Relaxed structures: Ibam SiSe2(010) on F-43m InAs(110)

3 cells of SiSe2(010) on 4 of InAs(110), with [100] along [001]; the film is strained by +1.3% and −1.9% in the plane and +0.1% along its normal. The learned potential PET-MAD placed the film on the substrate, for up to three pairs of terminations. DFT then relaxed up to 6 Å on each side of the interface, with the rest of the substrate held and the rest of the film rigid, and the same atoms of each slab alone.

The interface (44 As, 44 In, 48 Se and 24 Si atoms), relaxed in r2SCAN+rVV10:
160
Lattice="0 6.0877 0 -17.2187 0 0 0 0 56" pbc="T T F"
As -15.061 1.722 7.164
As -10.756 1.722 7.164
As -6.452 1.722 7.164
As -2.147 1.722 7.164
In -17.216 0.433 7.896
In -12.911 0.433 7.896
In -8.607 0.433 7.896
In -4.302 0.433 7.896
In -15.057 3.034 9.475
In -10.752 3.034 9.475
In -6.447 3.034 9.475
In -2.143 3.034 9.475
As -17.21 4.554 9.598
As -12.905 4.554 9.598
As -8.6 4.554 9.598
As -4.296 4.554 9.598
In -17.215 0.021 11.75
In -12.911 0.021 11.75
In -8.606 0.021 11.75
In -4.301 0.021 11.75
As -15.062 1.553 11.691
As -10.758 1.553 11.691
As -6.453 1.553 11.691
As -2.148 1.553 11.691
In -15.066 3.044 13.867
In -10.762 3.044 13.867
In -6.457 3.044 13.867
In -2.152 3.044 13.867
As -12.914 4.566 13.867
As -8.609 4.566 13.867
As -4.305 4.566 13.867
As 0 4.566 13.867
In -12.914 0 16.02
In -8.609 0 16.02
In -4.305 0 16.02
In 0 0 16.02
As -15.066 1.522 16.02
As -10.762 1.522 16.02
As -6.457 1.522 16.02
As -2.152 1.522 16.02
In -15.066 3.044 18.172
In -10.762 3.044 18.172
In -6.457 3.044 18.172
In -2.152 3.044 18.172
As -12.914 4.566 18.172
As -8.609 4.566 18.172
As -4.305 4.566 18.172
As 0 4.566 18.172
In -12.914 0 20.324
In -8.609 0 20.324
In -4.305 0 20.324
In 0 0 20.324
As -15.066 1.522 20.324
As -10.762 1.522 20.324
As -6.457 1.522 20.324
As -2.152 1.522 20.324
In -15.066 3.044 22.477
In -10.762 3.044 22.477
In -6.457 3.044 22.477
In -2.152 3.044 22.477
As -12.914 4.566 22.477
As -8.609 4.566 22.477
As -4.305 4.566 22.477
As 0 4.566 22.477
In -12.926 0.006 24.611
In -8.614 0.038 24.59
In -4.301 0.006 24.611
In -0.005 0.003 24.614
As -10.774 1.547 24.636
As -6.453 1.547 24.636
As -15.07 1.538 24.65
As -2.157 1.538 24.651
As -0.009 4.476 26.726
In -10.735 3.053 26.82
In -6.5 3.054 26.819
As -12.914 4.547 26.766
As -4.32 4.548 26.767
As -8.617 4.617 26.753
In -15.054 2.988 26.884
In -2.182 2.988 26.884
In -0.012 0.288 28.485
In -12.893 0.42 28.487
In -4.347 0.421 28.489
In -8.62 0.417 28.564
As -10.764 1.797 29.13
As -6.476 1.798 29.13
As -15.101 1.637 29.161
As -2.14 1.64 29.163
Se -8.625 4.395 31.435
Se -0.016 5.912 31.699
Se -14.139 3.628 31.787
Se -3.124 3.646 31.778
Se -11.752 0.487 32.074
Se -5.511 0.503 32.083
Si -15.782 4.664 32.959
Si -1.477 4.67 32.955
Si -10.079 5.331 32.958
Si -7.18 5.338 32.962
Si -12.933 4.977 33.175
Si -4.328 4.989 33.174
Se -0.024 3.262 34.012
Se -8.633 0.477 34.214
Se -11.258 3.795 34.179
Se -5.997 3.803 34.181
Se -14.575 5.994 34.381
Se -2.682 6 34.378
Se -11.498 0.563 36.706
Se -5.759 0.563 36.706
Se -0.019 0.563 36.706
Se -14.368 3.148 36.705
Se -8.628 3.148 36.705
Se -2.889 3.148 36.705
Si -15.802 1.853 37.911
Si -12.932 1.858 37.912
Si -10.062 1.853 37.911
Si -7.193 1.858 37.912
Si -4.323 1.853 37.911
Si -1.453 1.858 37.912
Se -14.366 0.563 39.118
Se -8.627 0.563 39.118
Se -2.887 0.563 39.118
Se -11.496 3.148 39.117
Se -5.757 3.148 39.117
Se -0.017 3.148 39.117
Se -11.498 0.104 41.529
Se -5.759 0.104 41.529
Se -0.019 0.104 41.529
Se -14.368 3.607 41.529
Se -8.629 3.607 41.529
Se -2.889 3.607 41.529
Si -15.802 4.902 42.735
Si -12.932 4.897 42.735
Si -10.062 4.902 42.735
Si -7.193 4.897 42.735
Si -4.323 4.902 42.735
Si -1.453 4.897 42.735
Se -14.366 0.104 43.941
Se -8.626 0.104 43.941
Se -2.887 0.104 43.941
Se -11.496 3.607 43.941
Se -5.757 3.607 43.941
Se -0.017 3.607 43.941
Se -11.499 0.575 46.363
Se -5.759 0.575 46.363
Se -0.02 0.575 46.363
Se -14.371 3.132 46.36
Se -8.631 3.132 46.36
Se -2.892 3.132 46.36
Si -15.805 1.854 47.58
Si -12.933 1.856 47.578
Si -10.065 1.854 47.58
Si -7.194 1.856 47.578
Si -4.325 1.854 47.58
Si -1.454 1.856 47.578
Se -14.366 0.59 48.804
Se -8.627 0.59 48.804
Se -2.887 0.59 48.804
Se -11.499 3.119 48.806
Se -5.759 3.119 48.806
Se -0.02 3.119 48.806

The strained slab of Ibam SiSe2(010) alone (48 Se and 24 Si atoms), relaxed in r2SCAN+rVV10:
72
Lattice="0 6.0877 0 -17.2187 0 0 0 0 30.24" pbc="T T F"
Se -11.5 0.087 6.644
Se -5.752 0.078 6.639
Se -0.022 0.067 6.639
Se -14.36 3.635 6.64
Se -8.629 3.646 6.633
Se -2.888 3.623 6.645
Si -15.801 4.895 7.865
Si -12.93 4.903 7.869
Si -10.062 4.908 7.864
Si -7.191 4.905 7.863
Si -4.322 4.895 7.866
Si -1.451 4.889 7.869
Se -14.37 0.089 9.085
Se -8.624 0.098 9.079
Se -2.884 0.082 9.085
Se -11.49 3.624 9.082
Se -5.761 3.618 9.079
Se -0.011 3.611 9.082
Se -11.495 0.56 11.507
Se -5.755 0.56 11.507
Se -0.016 0.56 11.507
Se -14.364 3.145 11.506
Se -8.625 3.145 11.506
Se -2.885 3.145 11.506
Si -15.798 1.85 12.712
Si -12.928 1.855 12.713
Si -10.059 1.85 12.712
Si -7.189 1.855 12.713
Si -4.319 1.85 12.712
Si -1.449 1.855 12.713
Se -14.363 0.56 13.919
Se -8.623 0.56 13.919
Se -2.884 0.56 13.919
Se -11.493 3.145 13.919
Se -5.753 3.145 13.919
Se -0.013 3.145 13.919
Se -11.495 0.101 16.33
Se -5.755 0.101 16.33
Se -0.015 0.101 16.33
Se -14.364 3.604 16.33
Se -8.625 3.604 16.33
Se -2.885 3.604 16.33
Si -15.798 4.899 17.536
Si -12.929 4.894 17.536
Si -10.059 4.899 17.536
Si -7.189 4.894 17.536
Si -4.319 4.899 17.536
Si -1.45 4.894 17.536
Se -14.362 0.102 18.742
Se -8.623 0.102 18.742
Se -2.883 0.102 18.742
Se -11.493 3.604 18.742
Se -5.753 3.604 18.742
Se -0.014 3.604 18.742
Se -11.495 0.572 21.164
Se -5.756 0.572 21.164
Se -0.016 0.572 21.164
Se -14.367 3.129 21.161
Se -8.627 3.129 21.161
Se -2.888 3.129 21.161
Si -15.801 1.851 22.381
Si -12.93 1.853 22.379
Si -10.061 1.851 22.381
Si -7.19 1.853 22.379
Si -4.322 1.851 22.381
Si -1.451 1.853 22.379
Se -14.362 0.587 23.605
Se -8.623 0.587 23.605
Se -2.883 0.587 23.605
Se -11.495 3.116 23.607
Se -5.756 3.116 23.607
Se -0.016 3.116 23.607
